Relaxed structures from a DFT study of Sb on B's site at the intrinsic stacking fault on (111) in BN (F-43m)

They can include metastable forms and reference structures, such as a clean host or a free molecule. Learned potentials proposed many of the starting structures, and made any amorphous part.

A guest at one site (B131N132Sb), relaxed in r2SCAN:
264
Lattice="7.6573 -4.4209 0 0 8.8419 0 0 0 22.9619" pbc="T T T"
N 3.829 -2.211 1.545
N 6.382 -2.211 1.545
N 0 -0.001 1.544
N 2.553 0 1.545
N 5.106 -0.001 1.545
N 1.277 2.21 1.545
N 3.829 2.21 1.545
N 6.382 2.21 1.545
N 0.001 4.42 1.545
N 2.553 4.421 1.545
N 5.105 4.42 1.545
N 1.277 6.631 1.545
B 1.276 -0.737 2.062
B 3.828 -0.737 2.062
B 6.381 -0.738 2.062
B 0 1.472 2.062
B 2.553 1.473 2.063
B 5.105 1.473 2.063
B 1.277 3.683 2.062
B 3.829 3.683 2.063
B 6.381 3.683 2.062
B 0 5.893 2.062
B 2.552 5.894 2.062
B 5.105 5.894 2.062
N 7.656 -2.95 3.619
N 3.826 -0.738 3.619
N 6.379 -0.739 3.619
N 2.55 1.472 3.621
N 5.102 1.472 3.62
N 7.655 1.471 3.618
N 1.275 3.681 3.619
N 3.826 3.682 3.62
N 6.378 3.682 3.619
N 2.55 5.893 3.619
N 5.102 5.893 3.618
N 1.274 8.103 3.619
B 5.101 -1.475 4.135
B 7.655 -1.477 4.137
B 1.274 0.734 4.138
B 3.826 0.735 4.139
B 6.378 0.734 4.137
B 2.55 2.944 4.139
B 5.102 2.945 4.138
B 7.654 2.944 4.136
B 1.274 5.154 4.135
B 3.826 5.155 4.137
B 6.378 5.155 4.136
B 2.549 7.367 4.137
N 5.097 -1.476 5.69
N 7.653 -1.478 5.694
N 1.272 0.733 5.696
N 3.824 0.734 5.697
N 6.376 0.733 5.693
N 2.548 2.943 5.697
N 5.1 2.944 5.696
N 7.653 2.943 5.691
N 1.271 5.151 5.69
N 3.824 5.154 5.693
N 6.375 5.155 5.691
N 2.547 7.365 5.694
B 6.371 -2.212 6.206
B 2.547 -0.002 6.216
B 5.099 -0.003 6.212
B 7.651 -0.005 6.21
B 1.273 2.206 6.216
B 3.822 2.206 6.218
B 6.378 2.207 6.21
B 2.548 4.417 6.212
B 5.101 4.418 6.21
B 7.65 4.416 6.21
B 1.271 6.622 6.206
B 3.822 6.627 6.21
N 6.363 -2.21 7.757
N 2.545 -0.005 7.777
N 5.099 -0.004 7.77
N 7.647 -0.006 7.766
N 1.269 2.206 7.777
N 3.822 2.206 7.78
N 6.378 2.207 7.767
N 2.547 4.416 7.77
N 5.101 4.419 7.767
N 7.647 4.414 7.763
N 1.269 6.615 7.757
N 3.819 6.624 7.767
B 7.632 -2.944 8.271
B 3.822 -0.748 8.285
B 6.371 -0.741 8.287
B 2.543 1.468 8.315
B 5.107 1.473 8.285
B 7.65 1.464 8.284
B 1.264 3.682 8.285
B 3.83 3.685 8.284
B 6.375 3.68 8.289
B 2.544 5.887 8.287
B 5.093 5.892 8.284
B 1.267 8.08 8.271
N 7.602 -2.938 9.801
N 3.828 -0.756 9.837
N 5.122 1.473 9.836
N 7.647 1.457 9.847
N 1.26 3.692 9.837
N 3.838 3.698 9.836
N 5.087 5.893 9.847
N 1.257 8.051 9.801
N 6.372 -0.743 9.856
N 2.547 1.47 9.901
N 6.369 3.676 9.858
N 2.543 5.889 9.856
B 1.12 0.645 10.316
B 3.886 0.705 10.341
B 2.555 3.013 10.341
B 5.105 -1.489 10.38
B 7.65 -1.482 10.365
B 6.391 0.723 10.38
B 5.098 2.943 10.375
B 7.633 2.917 10.378
B 1.264 5.164 10.38
B 3.823 5.172 10.38
B 6.343 5.151 10.378
B 2.542 7.365 10.366
N 0.805 0.463 11.706
N 4.093 0.612 11.861
N 2.578 3.242 11.859
N 2.539 -1.458 11.952
N 5.129 -1.509 11.973
N 6.429 0.708 11.975
N 0.008 2.927 11.952
N 5.086 2.936 11.968
N 7.593 2.856 11.974
N 6.271 5.146 11.974
N 1.258 5.196 11.973
N 3.829 5.213 11.975
B 7.551 -3.004 12.454
B 3.883 -0.778 12.491
B 6.397 -0.757 12.5
B 5.184 1.447 12.496
B 7.649 1.448 12.512
B 6.347 3.664 12.5
B 1.269 3.751 12.49
B 3.846 3.766 12.495
B 2.543 5.917 12.5
B 5.08 5.9 12.512
B 1.174 8.039 12.454
Sb 2.432 1.406 12.554
N 5.107 -2.939 14.099
N 1.272 -0.722 14.084
N 3.838 -0.723 14.092
N 6.394 -0.742 14.086
N 0.011 1.461 14.084
N 5.124 1.471 14.1
N 1.294 3.683 14.092
N 3.837 3.701 14.1
N 6.38 3.683 14.087
N 0.009 5.891 14.099
N 2.556 5.907 14.086
N 2.63 1.516 14.53
B 6.385 -3.686 14.619
B 2.555 -1.462 14.607
B 5.117 -1.47 14.623
B 6.399 0.733 14.625
B 0.012 2.942 14.607
B 5.115 2.952 14.619
B 1.287 5.165 14.623
B 3.835 5.174 14.625
B 0.001 7.372 14.619
B 1.281 0.738 14.718
B 3.881 0.741 14.74
B 2.583 2.988 14.74
N 6.387 -3.685 16.188
N 2.56 -1.464 16.183
N 5.121 -1.471 16.191
N 6.398 0.734 16.193
N 0.013 2.947 16.183
N 5.112 2.95 16.19
N 1.287 5.169 16.191
N 3.836 5.172 16.192
N 0.003 7.372 16.188
N 1.261 0.727 16.251
N 3.884 0.716 16.272
N 2.563 3.003 16.271
B 3.84 -2.201 16.708
B 6.392 -2.211 16.706
B 2.567 -0.005 16.743
B 5.136 -0.009 16.748
B 1.281 2.224 16.742
B 3.848 2.22 16.75
B 6.39 2.211 16.709
B 0.014 4.424 16.708
B 5.111 4.427 16.709
B 7.653 4.417 16.734
B 2.561 4.451 16.748
B 1.283 6.64 16.706
N 3.838 -2.203 18.274
N 6.392 -2.209 18.273
N 2.562 0 18.291
N 5.128 -0.005 18.297
N 1.281 2.217 18.291
N 3.842 2.217 18.295
N 6.389 2.212 18.274
N 0.012 4.423 18.274
N 2.561 4.442 18.297
N 5.111 4.425 18.274
N 7.656 4.419 18.287
N 1.283 6.638 18.273
B 5.113 -2.943 18.791
B 1.28 -0.736 18.801
B 3.842 -0.736 18.804
B 6.396 -0.738 18.802
B 0.004 1.475 18.801
B 2.561 1.477 18.805
B 5.119 1.475 18.805
B 1.284 3.693 18.804
B 3.837 3.694 18.805
B 6.384 3.685 18.799
B 0.009 5.898 18.791
B 2.56 5.906 18.802
N 5.111 -2.944 20.353
N 1.281 -0.735 20.358
N 3.836 -0.735 20.359
N 6.392 -0.737 20.359
N 0.005 1.475 20.358
N 2.559 1.476 20.359
N 5.113 1.475 20.36
N 1.282 3.688 20.359
N 3.835 3.689 20.36
N 6.384 3.685 20.356
N 0.006 5.897 20.353
N 2.558 5.903 20.359
B 6.385 -3.683 20.874
B 2.558 -1.47 20.877
B 5.112 -1.473 20.875
B 1.281 0.738 20.875
B 3.835 0.738 20.876
B 6.389 0.738 20.875
B 0.007 2.949 20.877
B 5.11 2.949 20.877
B 2.558 2.951 20.876
B 1.282 5.162 20.875
B 3.834 5.163 20.875
B 0.004 7.37 20.874
N 6.384 -3.684 22.431
N 2.556 -1.471 22.433
N 5.109 -1.473 22.432
N 1.279 0.738 22.432
N 3.832 0.738 22.433
N 6.386 0.737 22.432
N 0.004 2.948 22.433
N 2.556 2.949 22.433
N 5.108 2.948 22.433
N 1.28 5.16 22.432
N 3.832 5.16 22.432
N 0.003 7.369 22.431
B 6.384 -2.21 22.95
B 0.002 0 22.949
B 5.108 0 22.95
B 6.384 2.211 22.95
B 2.555 4.422 22.95
B 5.107 4.422 22.95
B 1.279 6.633 22.95
B 3.832 -2.209 22.95
B 2.555 0.001 22.95
B 1.279 2.211 22.95
B 3.832 2.211 22.95
B 0.003 4.421 22.95

A guest at one site (B131N132Sb), relaxed in r2SCAN:
264
Lattice="7.6573 -4.4209 0 0 8.8419 0 0 0 22.9619" pbc="T T T"
N 7.656 -4.421 1.546
N 3.828 -2.21 1.546
N 6.381 -2.211 1.546
N 2.552 0 1.547
N 5.104 0 1.546
N 1.276 2.21 1.547
N 3.827 2.21 1.546
N 6.38 2.21 1.546
N 0 4.421 1.546
N 2.552 4.421 1.546
N 5.104 4.421 1.546
N 1.276 6.632 1.546
B 5.105 -2.947 2.064
B 1.276 -0.736 2.064
B 3.829 -0.736 2.064
B 6.381 -0.737 2.064
B 0 1.474 2.064
B 2.552 1.474 2.065
B 5.104 1.474 2.064
B 1.276 3.684 2.064
B 3.828 3.684 2.064
B 6.381 3.684 2.064
B 0 5.895 2.064
B 2.552 5.895 2.064
N 5.107 -2.946 3.62
N 1.279 -0.735 3.621
N 3.831 -0.735 3.621
N 6.383 -0.736 3.62
N 0.003 1.475 3.621
N 2.554 1.475 3.622
N 5.106 1.475 3.62
N 1.278 3.685 3.621
N 3.83 3.685 3.62
N 6.383 3.685 3.62
N 0.002 5.896 3.62
N 2.554 5.896 3.62
B 6.384 -3.682 4.137
B 2.555 -1.471 4.139
B 5.108 -1.472 4.137
B 1.279 0.739 4.14
B 3.831 0.738 4.14
B 6.383 0.739 4.137
B 0.003 2.949 4.139
B 2.555 2.949 4.14
B 5.107 2.948 4.138
B 1.279 5.16 4.137
B 3.831 5.159 4.137
B 0.003 7.371 4.137
N 6.387 -3.681 5.693
N 2.557 -1.471 5.697
N 5.109 -1.472 5.693
N 1.281 0.74 5.698
N 3.832 0.739 5.698
N 6.384 0.741 5.691
N 2.556 2.95 5.698
N 5.109 2.95 5.695
N 0.005 2.95 5.697
N 1.28 5.161 5.693
N 3.834 5.159 5.691
N 0.006 7.372 5.693
B 3.834 -2.212 6.209
B 6.386 -2.207 6.212
B 0.006 0.003 6.214
B 2.557 0.005 6.218
B 5.11 0.002 6.211
B 1.283 2.213 6.218
B 3.832 2.212 6.217
B 6.388 2.216 6.209
B 0.001 4.427 6.209
B 2.557 4.425 6.211
B 5.113 4.425 6.209
B 1.282 6.634 6.212
N 6.387 -2.205 7.77
N 0.007 0.004 7.773
N 2.559 0.003 7.78
N 5.113 0.001 7.767
N 7.656 0.01 7.762
N 1.282 2.215 7.78
N 3.836 2.215 7.777
N 6.393 2.219 7.762
N 2.557 4.427 7.767
N 5.118 4.427 7.763
N 1.284 6.634 7.77
N 3.836 6.625 7.762
B 5.115 -2.946 8.285
B 3.837 -0.751 8.276
B 1.283 -0.738 8.288
B 6.386 -0.731 8.289
B 0.002 1.481 8.288
B 2.562 1.479 8.314
B 5.124 1.483 8.278
B 1.268 3.698 8.276
B 3.846 3.696 8.278
B 6.391 3.69 8.288
B 0.006 5.903 8.285
B 2.56 5.896 8.289
N 5.121 -2.947 9.848
N 7.651 -2.941 9.844
N 3.846 -0.775 9.813
N 5.144 1.483 9.818
N 1.252 3.718 9.813
N 3.856 3.713 9.819
N 0.008 5.908 9.848
N 1.278 8.097 9.844
N 6.39 -0.734 9.858
N 2.565 1.481 9.9
N 6.39 3.689 9.856
N 2.56 5.901 9.858
B 3.939 0.667 10.323
B 2.547 3.077 10.323
B 2.562 -1.47 10.371
B 5.129 -1.492 10.378
B 1.239 0.716 10.351
B 6.41 0.741 10.38
B 7.655 2.947 10.383
B 0.007 2.954 10.372
B 5.111 2.951 10.366
B 1.273 5.188 10.378
B 3.846 5.181 10.38
B 6.379 5.156 10.383
N 4.195 0.488 11.766
N 2.519 3.386 11.768
N 1.077 0.622 11.889
N 5.098 2.943 11.948
N 2.565 -1.454 11.963
N 5.17 -1.541 11.976
N 6.46 0.733 11.973
N 0.022 2.948 11.963
N 7.631 2.932 11.976
N 6.354 5.143 11.976
N 1.25 5.247 11.976
N 3.865 5.228 11.973
B 5.126 -2.955 12.512
B 7.604 -2.967 12.502
B 3.919 -0.81 12.468
B 6.413 -0.748 12.501
B 5.187 1.43 12.471
B 6.368 3.677 12.5
B 1.257 3.799 12.469
B 3.832 3.776 12.472
B 0.004 5.917 12.512
B 2.559 5.928 12.501
B 1.232 8.069 12.502
Sb 2.689 1.551 12.559
N 7.649 -2.956 14.102
N 3.831 -0.734 14.09
N 6.385 -0.742 14.088
N 5.092 1.457 14.089
N 7.651 1.475 14.1
N 1.279 3.685 14.09
N 3.808 3.682 14.089
N 6.368 3.677 14.087
N 2.549 5.901 14.088
N 5.102 5.889 14.1
N 1.264 8.103 14.102
N 2.495 1.442 14.546
B 5.107 -1.478 14.622
B 7.654 -1.477 14.616
B 6.377 0.729 14.623
B 5.09 2.939 14.605
B 7.643 2.941 14.626
B 6.368 5.149 14.626
B 1.274 5.162 14.622
B 3.819 5.158 14.623
B 2.548 7.368 14.616
B 1.232 0.712 14.746
B 3.827 0.714 14.734
B 2.532 2.958 14.734
N 5.104 -1.479 16.19
N 7.653 -1.479 16.189
N 6.377 0.727 16.191
N 5.091 2.94 16.184
N 7.64 2.94 16.194
N 6.366 5.147 16.194
N 1.271 5.16 16.19
N 3.818 5.16 16.191
N 2.545 7.368 16.189
N 1.216 0.703 16.281
N 3.853 0.711 16.264
N 2.542 2.982 16.264
B 6.374 -2.219 16.71
B 5.114 -0.015 16.742
B 7.653 -0.003 16.71
B 3.828 2.21 16.744
B 6.37 2.201 16.709
B 2.544 4.437 16.743
B 5.091 4.416 16.709
B 1.265 6.63 16.71
B 3.823 6.63 16.71
B 2.538 -0.015 16.75
B 1.256 2.206 16.75
B 7.624 4.402 16.754
N 6.375 -2.217 18.275
N 2.544 -0.009 18.296
N 5.109 -0.011 18.294
N 7.653 -0.004 18.275
N 1.264 2.208 18.296
N 3.824 2.208 18.293
N 6.37 2.204 18.275
N 2.545 4.431 18.294
N 5.093 4.416 18.275
N 7.633 4.407 18.302
N 1.268 6.63 18.275
N 3.823 6.63 18.275
B 7.644 -2.954 18.807
B 3.826 -0.744 18.805
B 6.38 -0.744 18.802
B 2.545 1.47 18.808
B 5.102 1.467 18.804
B 7.65 1.47 18.793
B 1.269 3.686 18.805
B 3.821 3.685 18.804
B 6.366 3.676 18.806
B 2.545 5.897 18.802
B 5.098 5.89 18.793
B 1.263 8.098 18.807
N 7.649 -2.951 20.362
N 3.825 -0.741 20.361
N 6.38 -0.742 20.359
N 2.547 1.471 20.361
N 5.101 1.47 20.36
N 7.652 1.471 20.354
N 1.27 3.684 20.361
N 3.823 3.683 20.36
N 6.37 3.678 20.362
N 2.547 5.896 20.359
N 5.099 5.891 20.354
N 1.269 8.101 20.362
B 5.102 -1.477 20.876
B 7.653 -1.476 20.879
B 1.27 0.734 20.878
B 3.825 0.733 20.878
B 6.378 0.733 20.876
B 2.547 2.946 20.878
B 5.098 2.944 20.879
B 7.65 2.943 20.877
B 1.271 5.157 20.876
B 3.824 5.157 20.876
B 6.374 5.154 20.877
B 2.548 7.366 20.879
N 5.103 -1.476 22.433
N 7.655 -1.475 22.435
N 1.273 0.735 22.434
N 3.826 0.735 22.434
N 6.379 0.735 22.433
N 2.549 2.946 22.434
N 5.1 2.945 22.435
N 7.653 2.945 22.434
N 1.273 5.157 22.433
N 3.826 5.157 22.433
N 6.377 5.156 22.434
N 2.549 7.367 22.435
B 6.379 -2.212 22.952
B 2.55 -0.001 22.952
B 5.103 -0.002 22.951
B 7.655 -0.001 22.951
B 1.274 2.209 22.952
B 3.826 2.209 22.952
B 6.378 2.209 22.952
B 2.55 4.42 22.951
B 5.102 4.42 22.952
B 7.654 4.419 22.951
B 1.273 6.631 22.952
B 3.826 6.63 22.952

A guest at one site (B131N132Sb), relaxed in r2SCAN:
264
Lattice="7.6573 -4.4209 0 0 8.8419 0 0 0 22.9619" pbc="T T T"
N 6.381 -2.212 1.545
N 2.552 -0.002 1.545
N 5.105 -0.002 1.545
N 1.277 2.209 1.545
N 3.828 2.209 1.545
N 6.381 2.209 1.545
N 0 4.419 1.545
N 2.552 4.42 1.544
N 5.104 4.419 1.545
N 1.276 6.63 1.544
N 3.829 6.63 1.544
N 0 8.84 1.545
B 5.105 -2.948 2.062
B 1.276 -0.738 2.063
B 3.829 -0.738 2.063
B 6.381 -0.738 2.062
B 0.001 1.473 2.062
B 2.552 1.473 2.063
B 5.104 1.473 2.062
B 1.276 3.683 2.062
B 3.828 3.683 2.062
B 6.381 3.683 2.062
B 0 5.894 2.062
B 2.552 5.894 2.062
N 5.105 -2.945 3.618
N 1.276 -0.735 3.62
N 3.828 -0.735 3.62
N 6.381 -0.735 3.619
N 0.001 1.475 3.619
N 2.552 1.475 3.621
N 5.104 1.475 3.619
N 1.276 3.686 3.619
N 3.828 3.686 3.619
N 6.381 3.686 3.619
N -0.001 5.896 3.618
N 2.552 5.897 3.619
B 6.382 -3.681 4.135
B 2.552 -1.471 4.138
B 5.105 -1.471 4.136
B 1.277 0.739 4.138
B 3.828 0.739 4.138
B 6.38 0.74 4.135
B 0.001 2.949 4.137
B 2.552 2.949 4.138
B 5.104 2.949 4.137
B 1.276 5.16 4.136
B 3.829 5.16 4.136
B 0 7.371 4.136
N 6.384 -3.678 5.69
N 2.552 -1.469 5.696
N 5.105 -1.469 5.693
N 1.277 0.741 5.697
N 3.828 0.741 5.697
N 6.378 0.743 5.69
N 0.001 2.952 5.694
N 2.552 2.952 5.696
N 5.104 2.952 5.694
N 1.275 5.163 5.69
N 3.83 5.163 5.69
N 0 7.373 5.693
B 3.829 -2.207 6.21
B 6.381 -2.203 6.21
B 0.001 0.005 6.212
B 2.552 0.006 6.218
B 5.104 0.005 6.212
B 7.652 0.008 6.206
B 1.278 2.214 6.216
B 3.827 2.214 6.216
B 6.381 2.218 6.21
B 2.552 4.428 6.21
B 5.109 4.429 6.206
B 1.276 6.635 6.21
N 3.829 -2.208 7.767
N 6.38 -2.2 7.766
N 0 0.006 7.77
N 2.552 0.006 7.78
N 5.104 0.006 7.77
N 7.647 0.014 7.757
N 1.276 2.218 7.777
N 3.829 2.218 7.777
N 6.382 2.221 7.766
N 2.552 4.432 7.763
N 5.115 4.435 7.757
N 1.275 6.634 7.767
B 5.109 -2.937 8.284
B 7.652 -2.937 8.285
B 3.829 -0.74 8.284
B 6.379 -0.727 8.287
B 2.552 1.484 8.315
B 5.11 1.484 8.285
B 7.653 1.484 8.284
B 1.26 3.703 8.271
B 3.845 3.703 8.271
B 6.383 3.694 8.287
B 2.552 5.901 8.289
B 1.275 8.102 8.284
N 5.113 -2.932 9.847
N 7.642 -2.939 9.837
N 3.837 -0.753 9.836
N 5.12 1.482 9.837
N 7.649 1.489 9.847
N 1.24 3.726 9.801
N 3.865 3.726 9.801
N 1.268 8.089 9.836
N 6.381 -0.728 9.856
N 2.552 1.479 9.901
N 6.381 3.693 9.856
N 2.552 5.908 9.858
B 1.22 0.701 10.341
B 3.884 0.701 10.341
B 2.552 3.127 10.316
B 2.552 -1.467 10.375
B 5.121 -1.477 10.38
B 6.393 0.743 10.38
B 7.641 2.944 10.38
B 0.003 2.957 10.365
B 5.102 2.957 10.365
B 1.262 5.193 10.378
B 3.842 5.193 10.378
B 6.369 5.164 10.38
N 2.552 3.49 11.706
N 1.034 0.567 11.86
N 4.07 0.568 11.86
N 2.552 -1.453 11.968
N 5.153 -1.502 11.975
N 6.423 0.732 11.973
N 0.021 2.949 11.952
N 5.084 2.949 11.952
N 7.609 2.918 11.975
N 6.338 5.153 11.973
N 1.23 5.258 11.974
N 3.874 5.258 11.974
B 7.595 -2.976 12.49
B 5.122 -2.929 12.511
B 3.891 -0.794 12.495
B 6.406 -0.742 12.499
B 5.167 1.445 12.49
B 7.64 1.491 12.511
B 6.356 3.679 12.499
B 1.271 3.804 12.454
B 3.834 3.804 12.454
B 2.552 5.933 12.5
B 1.214 8.048 12.495
Sb 2.552 1.611 12.554
N 3.84 -0.754 14.1
N 6.391 -0.747 14.086
N 0.008 1.457 14.092
N 5.096 1.457 14.092
N 7.65 1.466 14.099
N 1.292 3.679 14.084
N 3.813 3.679 14.084
N 6.371 3.674 14.086
N 2.552 5.895 14.087
N 5.112 5.887 14.099
N 1.265 8.088 14.1
N 2.552 1.384 14.53
B 5.117 -1.489 14.625
B 6.383 0.723 14.623
B 0.01 2.938 14.607
B 5.095 2.938 14.607
B 7.645 2.932 14.625
B 6.379 5.144 14.623
B 1.279 5.154 14.619
B 3.825 5.154 14.619
B 2.552 7.356 14.619
B 1.255 0.689 14.74
B 3.85 0.689 14.74
B 2.552 2.941 14.718
N 5.114 -1.488 16.192
N 6.386 0.72 16.191
N 0.006 2.934 16.183
N 5.099 2.934 16.183
N 7.648 2.933 16.192
N 6.376 5.141 16.191
N 1.279 5.152 16.188
N 3.826 5.152 16.188
N 2.552 7.36 16.189
N 1.232 0.698 16.271
N 3.873 0.698 16.272
N 2.552 2.964 16.251
B 6.384 -2.226 16.708
B 2.552 -0.023 16.75
B 5.127 -0.024 16.748
B 1.266 2.199 16.742
B 3.839 2.199 16.742
B 6.378 2.195 16.708
B 0.005 4.41 16.706
B 2.552 4.425 16.734
B 5.1 4.41 16.706
B 7.635 4.397 16.748
B 1.273 6.622 16.709
B 3.832 6.622 16.709
N 6.384 -2.223 18.274
N 2.552 -0.016 18.295
N 5.12 -0.019 18.297
N 1.272 2.201 18.291
N 3.832 2.201 18.291
N 6.378 2.198 18.274
N 0.003 4.41 18.272
N 2.552 4.422 18.287
N 5.101 4.41 18.272
N 7.642 4.402 18.297
N 1.275 6.623 18.273
N 3.83 6.623 18.273
B 7.653 -2.96 18.804
B 3.834 -0.75 18.805
B 6.388 -0.751 18.802
B 2.552 1.463 18.805
B 5.109 1.461 18.804
B 1.276 3.678 18.801
B 3.829 3.678 18.801
B 6.374 3.67 18.802
B -0.001 5.884 18.791
B 2.552 5.89 18.798
B 5.105 5.884 18.791
B 1.271 8.091 18.805
N 7.656 -2.956 20.359
N 3.83 -0.747 20.36
N 6.386 -0.748 20.359
N 2.552 1.466 20.359
N 5.106 1.465 20.359
N 1.276 3.678 20.358
N 3.828 3.678 20.358
N 6.376 3.673 20.359
N 0 5.887 20.353
N 2.552 5.89 20.356
N 5.105 5.887 20.353
N 1.274 8.095 20.36
B 5.107 -1.482 20.875
B 1.275 0.729 20.876
B 3.83 0.729 20.876
B 6.383 0.728 20.875
B 0.001 2.94 20.877
B 2.552 2.941 20.875
B 5.104 2.94 20.877
B 7.655 2.939 20.875
B 6.379 5.149 20.875
B 1.276 5.152 20.873
B 3.829 5.152 20.873
B 2.552 7.361 20.877
N 5.106 -1.479 22.432
N 1.276 0.732 22.432
N 3.829 0.732 22.432
N 6.382 0.732 22.432
N 0.001 2.942 22.433
N 2.552 2.943 22.432
N 5.104 2.942 22.433
N 7.656 2.942 22.432
N 1.276 5.154 22.431
N 3.829 5.154 22.431
N 6.38 5.152 22.432
N 2.552 7.364 22.433
B 6.381 -2.215 22.95
B 5.105 -0.005 22.95
B 6.38 2.206 22.95
B 0 4.417 22.95
B 2.552 4.418 22.949
B 5.104 4.417 22.95
B 1.276 6.628 22.95
B 3.829 6.628 22.95
B -0.001 8.837 22.95
B 2.552 -0.004 22.95
B 1.276 2.206 22.95
B 3.828 2.206 22.95
